Relaxed structures from a DFT study of these cases:
- interstitial C in Fe (Im-3m); ferromagnetic
- a neutral Fe vacancy in Fe (Im-3m); ferromagnetic
- C trapped at a vacancy in Fe (Im-3m); ferromagnetic
- C migration by the interstitial mechanism in Fe (Im-3m); ferromagnetic

They can include metastable forms, forms that only their symmetry keeps from distorting, and reference structures, such as a clean host or a free molecule. Many lattices were held, and may come from another functional. Learned potentials proposed many of the starting structures, and made any amorphous part.

A supercell (1 C and 108 Fe atoms, net moment 245.1 μB), relaxed in RPBE:
109
Lattice="-8.5853 0 -8.5853 8.5853 -8.5853 0 -8.5853 -8.5853 0" pbc="T T T"
Fe -11.45 -11.451 -8.577
Fe -8.585 -11.456 -8.578
Fe -5.72 -11.45 -8.577
Fe -11.453 -8.585 -8.578
Fe -8.585 -8.585 -8.571
Fe -5.716 -8.585 -8.578
Fe -11.45 -5.719 -8.577
Fe -8.585 -5.714 -8.578
Fe -5.72 -5.719 -8.577
Fe -7.178 -15.765 -7.154
Fe -10.012 -12.892 -7.154
Fe -7.157 -12.891 -7.154
Fe -4.292 -12.877 -7.154
Fe -12.889 -10.012 -7.154
Fe -10.018 -10.02 -7.154
Fe -7.152 -10.02 -7.154
Fe -4.28 -10.012 -7.154
Fe -1.406 -9.99 -7.154
C 0.001 -8.585 -7.154
Fe -12.889 -7.157 -7.154
Fe -10.018 -7.15 -7.154
Fe -7.152 -7.15 -7.154
Fe -4.28 -7.158 -7.154
Fe -1.406 -7.18 -7.154
Fe -10.012 -4.278 -7.154
Fe -7.157 -4.279 -7.154
Fe -4.292 -4.293 -7.154
Fe -7.178 -1.405 -7.154
Fe -5.729 -14.316 -5.723
Fe -8.585 -11.456 -5.73
Fe -5.72 -11.451 -5.731
Fe -2.855 -11.439 -5.723
Fe 0 -11.443 -5.697
Fe -11.453 -8.585 -5.73
Fe -8.585 -8.585 -5.736
Fe -5.716 -8.585 -5.73
Fe -2.86 -8.585 -5.698
Fe 2.861 -8.585 -5.698
Fe -11.45 -5.719 -5.731
Fe -8.585 -5.714 -5.73
Fe -5.72 -5.719 -5.731
Fe -2.854 -5.731 -5.723
Fe 0 -5.727 -5.697
Fe -5.729 -2.854 -5.723
Fe -2.864 -2.865 -5.731
Fe 0 -8.585 -5.374
Fe -4.293 -15.734 -4.292
Fe -7.148 -12.879 -4.291
Fe -4.292 -12.878 -4.299
Fe -1.436 -12.876 -4.292
Fe -10.023 -10.024 -4.315
Fe -7.147 -10.024 -4.315
Fe -4.291 -10.021 -4.292
Fe -10.023 -7.146 -4.315
Fe -7.146 -7.147 -4.315
Fe -4.291 -7.149 -4.292
Fe -7.148 -4.291 -4.292
Fe -4.292 -4.292 -4.299
Fe -1.436 -4.294 -4.292
Fe -4.293 -1.436 -4.292
Fe -1.459 -10.044 -4.227
Fe 1.46 -10.043 -4.228
Fe -1.459 -7.127 -4.227
Fe 1.46 -7.127 -4.228
Fe -2.872 -14.298 -2.876
Fe -8.585 -11.456 -2.885
Fe -5.712 -11.457 -2.876
Fe -11.455 -8.585 -2.885
Fe -8.585 -8.585 -2.934
Fe -5.714 -8.585 -2.885
Fe -8.585 -5.714 -2.885
Fe -5.712 -5.713 -2.876
Fe -2.872 -2.872 -2.876
Fe -5.712 -14.298 -2.847
Fe -2.872 -11.457 -2.847
Fe 0.001 -11.456 -2.837
Fe -2.87 -8.585 -2.838
Fe 0 -8.585 -2.789
Fe 2.871 -8.585 -2.838
Fe -2.872 -5.713 -2.847
Fe 0.001 -5.714 -2.837
Fe -5.712 -2.872 -2.847
Fe -1.459 -15.712 -1.495
Fe -7.126 -10.043 -1.495
Fe -7.126 -7.127 -1.495
Fe -1.459 -1.458 -1.495
Fe -4.292 -12.878 -1.424
Fe -1.436 -12.879 -1.431
Fe 1.437 -12.879 -1.431
Fe -4.293 -10.022 -1.431
Fe -1.438 -10.023 -1.407
Fe 1.439 -10.023 -1.407
Fe 4.294 -10.022 -1.431
Fe -4.293 -7.148 -1.431
Fe -1.437 -7.147 -1.407
Fe 1.439 -7.147 -1.407
Fe 4.294 -7.148 -1.431
Fe -4.292 -4.292 -1.424
Fe -1.436 -4.291 -1.431
Fe 1.437 -4.291 -1.431
Fe -8.585 -8.585 -0.349
Fe 0.001 -14.312 -0.025
Fe -5.724 -8.585 -0.025
Fe 5.725 -8.585 -0.025
Fe -5.73 -5.731 0
Fe 5.731 -5.731 0.001
Fe -2.854 -2.854 0.001
Fe 0.001 -2.858 -0.026
Fe 2.856 -2.854 0

A supercell (107 Fe atoms, net moment 245.4 μB), relaxed in RPBE:
107
Lattice="-8.5853 0 -8.5853 8.5853 -8.5853 0 -8.5853 -8.5853 0" pbc="T T T"
Fe -7.207 -15.792 -7.206
Fe -10.019 -12.883 -7.152
Fe -7.153 -12.883 -7.152
Fe -4.293 -12.878 -7.157
Fe -12.884 -10.019 -7.152
Fe -10.019 -10.018 -7.153
Fe -7.153 -10.018 -7.153
Fe -4.288 -10.019 -7.152
Fe -1.38 -9.964 -7.206
Fe -12.884 -7.153 -7.152
Fe -10.019 -7.153 -7.153
Fe -7.153 -7.153 -7.153
Fe -4.288 -7.153 -7.152
Fe -1.379 -7.207 -7.207
Fe -10.019 -4.288 -7.152
Fe -7.153 -4.288 -7.152
Fe -4.293 -4.293 -7.157
Fe -7.207 -1.379 -7.207
Fe -5.727 -14.311 -5.725
Fe -2.863 -14.308 -5.722
Fe -8.586 -11.448 -5.722
Fe -5.723 -11.449 -5.722
Fe -2.86 -11.445 -5.725
Fe -11.448 -8.586 -5.722
Fe -8.586 -8.586 -5.725
Fe -5.723 -8.586 -5.722
Fe -2.851 -8.586 -5.734
Fe 0 -8.586 -5.684
Fe -8.586 -5.723 -5.722
Fe -5.723 -5.722 -5.722
Fe -2.86 -5.726 -5.726
Fe 0 -5.735 -5.734
Fe -8.586 -2.851 -5.734
Fe -5.727 -2.86 -5.726
Fe -2.863 -2.863 -5.722
Fe -5.736 0 -5.734
Fe -4.293 -15.743 -4.292
Fe -7.159 -12.878 -4.292
Fe -4.293 -12.878 -4.292
Fe -1.428 -12.878 -4.292
Fe -10.019 -10.019 -4.288
Fe -7.153 -10.019 -4.288
Fe -4.293 -10.014 -4.292
Fe -1.434 -10.019 -4.297
Fe 1.432 -10.019 -4.297
Fe -10.019 -7.153 -4.288
Fe -7.153 -7.153 -4.288
Fe -4.293 -7.158 -4.292
Fe -1.433 -7.153 -4.297
Fe 1.432 -7.152 -4.297
Fe -7.159 -4.293 -4.292
Fe -4.293 -4.293 -4.292
Fe -1.427 -4.293 -4.292
Fe -4.293 -1.428 -4.292
Fe -5.723 -14.308 -2.863
Fe -2.859 -14.312 -2.859
Fe -5.727 -11.445 -2.859
Fe -2.863 -11.449 -2.863
Fe -0.001 -11.448 -2.862
Fe -8.586 -8.586 -2.901
Fe -5.736 -8.586 -2.851
Fe -2.863 -8.586 -2.862
Fe -0.001 -8.586 -2.859
Fe 2.862 -8.586 -2.862
Fe -8.586 -5.735 -2.85
Fe -5.727 -5.726 -2.859
Fe -2.863 -5.722 -2.863
Fe 0 -5.723 -2.862
Fe -5.723 -2.863 -2.863
Fe -2.86 -2.86 -2.859
Fe -0.001 -2.851 -2.85
Fe -2.851 0 -2.851
Fe -1.379 -15.793 -1.378
Fe -4.293 -12.878 -1.428
Fe -1.433 -12.883 -1.433
Fe 1.433 -12.883 -1.433
Fe -7.207 -9.964 -1.378
Fe -4.298 -10.019 -1.433
Fe -1.433 -10.018 -1.432
Fe 1.432 -10.018 -1.432
Fe 4.297 -10.019 -1.433
Fe -7.207 -7.207 -1.379
Fe -4.298 -7.153 -1.433
Fe -1.433 -7.153 -1.432
Fe 1.432 -7.153 -1.432
Fe 4.297 -7.153 -1.433
Fe -4.293 -4.293 -1.428
Fe -1.434 -4.288 -1.433
Fe 1.432 -4.288 -1.433
Fe -1.379 -1.379 -1.378
Fe 0 -14.27 0
Fe -2.863 -11.448 0
Fe -0.001 -11.445 0
Fe 2.862 -11.448 0
Fe -5.684 -8.586 0
Fe -2.861 -8.586 0
Fe -0.001 -8.586 0
Fe 2.86 -8.586 0
Fe 5.683 -8.586 0
Fe -5.736 -5.735 0
Fe -2.863 -5.723 0
Fe -0.001 -5.726 0
Fe 2.862 -5.723 0
Fe 5.735 -5.735 0
Fe -2.851 -2.851 0
Fe -0.001 -2.902 0
Fe 2.85 -2.851 0

A supercell (1 C and 107 Fe atoms, net moment 244.1 μB), relaxed in RPBE:
108
Lattice="-8.5853 0 -8.5853 8.5853 -8.5853 0 -8.5853 -8.5853 0" pbc="T T T"
Fe -7.222 -15.777 -7.223
Fe -4.292 -12.88 -7.153
Fe -12.884 -10.018 -7.152
Fe -4.287 -10.018 -7.152
Fe -1.387 -10.004 -7.199
Fe -12.885 -7.155 -7.154
Fe -10.018 -7.155 -7.151
Fe -7.153 -7.155 -7.151
Fe -4.286 -7.155 -7.154
Fe -1.364 -7.191 -7.223
Fe -10.019 -4.3 -7.151
Fe -7.152 -4.3 -7.151
Fe -4.294 -4.295 -7.153
Fe -7.198 -1.418 -7.199
Fe -10.03 -12.854 -7.141
Fe -7.141 -12.854 -7.141
Fe -10.021 -10.009 -7.149
Fe -7.15 -10.009 -7.149
Fe -8.585 -14.305 -5.734
Fe -5.736 -14.323 -5.736
Fe -2.86 -11.451 -5.724
Fe -8.585 -11.44 -5.717
Fe -5.719 -11.447 -5.718
Fe -11.449 -8.585 -5.72
Fe -8.585 -8.584 -5.72
Fe -5.722 -8.585 -5.72
Fe -2.842 -8.588 -5.743
Fe 0 -8.589 -5.699
Fe -11.449 -5.731 -5.72
Fe -8.585 -5.728 -5.718
Fe -5.721 -5.731 -5.72
Fe -2.849 -5.737 -5.736
Fe -8.585 -2.861 -5.733
Fe -5.725 -2.866 -5.725
Fe -2.867 -2.862 -5.718
Fe -5.743 -0.003 -5.743
Fe -4.293 -15.747 -4.292
Fe -7.153 -12.88 -4.292
Fe -4.293 -12.886 -4.292
Fe -1.432 -12.88 -4.293
Fe -10.018 -10.018 -4.285
Fe -7.152 -10.018 -4.285
Fe -4.293 -10.014 -4.292
Fe -1.433 -10.018 -4.299
Fe 1.433 -10.018 -4.3
Fe -10.016 -7.155 -4.283
Fe -7.154 -7.155 -4.283
Fe -4.293 -7.162 -4.292
Fe -1.431 -7.155 -4.301
Fe 1.431 -7.155 -4.301
Fe -7.153 -4.295 -4.293
Fe -4.292 -4.301 -4.292
Fe -1.432 -4.295 -4.292
Fe -4.293 -1.429 -4.292
Fe 0 -14.305 -2.851
Fe -5.725 -11.452 -2.86
Fe -2.866 -11.447 -2.867
Fe 0 -11.44 -2.867
Fe -8.585 -8.589 -2.885
Fe -2.864 -8.585 -2.864
Fe 0 -8.584 -2.865
Fe 2.864 -8.585 -2.864
Fe -2.864 -5.731 -2.865
Fe 0 -5.728 -2.866
Fe 2.864 -5.731 -2.865
Fe -5.719 -2.862 -2.867
Fe -2.86 -2.866 -2.86
Fe 0 -2.861 -2.851
Fe -2.849 -14.323 -2.848
Fe -5.743 -8.588 -2.841
Fe -5.736 -5.738 -2.848
Fe -2.842 -0.003 -2.841
Fe -1.363 -15.777 -1.361
Fe -4.294 -12.88 -1.432
Fe -1.444 -12.854 -1.443
Fe 1.444 -12.854 -1.443
Fe -7.198 -10.004 -1.386
Fe -4.299 -10.018 -1.433
Fe -1.436 -10.009 -1.435
Fe 1.436 -10.009 -1.435
Fe 4.299 -10.018 -1.433
Fe -7.222 -7.191 -1.361
Fe -4.3 -7.155 -1.431
Fe -1.432 -7.155 -1.433
Fe 1.433 -7.155 -1.433
Fe 4.3 -7.155 -1.431
Fe -4.291 -4.295 -1.432
Fe -1.433 -4.3 -1.433
Fe 1.433 -4.3 -1.433
Fe -1.387 -1.418 -1.386
C 0 -16.029 0.001
Fe -2.853 -14.306 0
Fe 2.853 -14.306 0
Fe 0 -14.099 0.001
Fe -2.867 -11.44 0
Fe 0 -11.414 0
Fe 2.867 -11.44 0
Fe -5.696 -8.589 0
Fe -2.864 -8.583 0
Fe 0 -8.579 0
Fe 2.864 -8.583 0
Fe 5.696 -8.589 0
Fe -2.865 -5.728 0
Fe 0 -5.732 0
Fe 2.865 -5.727 0
Fe -2.851 -2.861 0
Fe 0 -2.913 0
Fe 2.851 -2.861 0
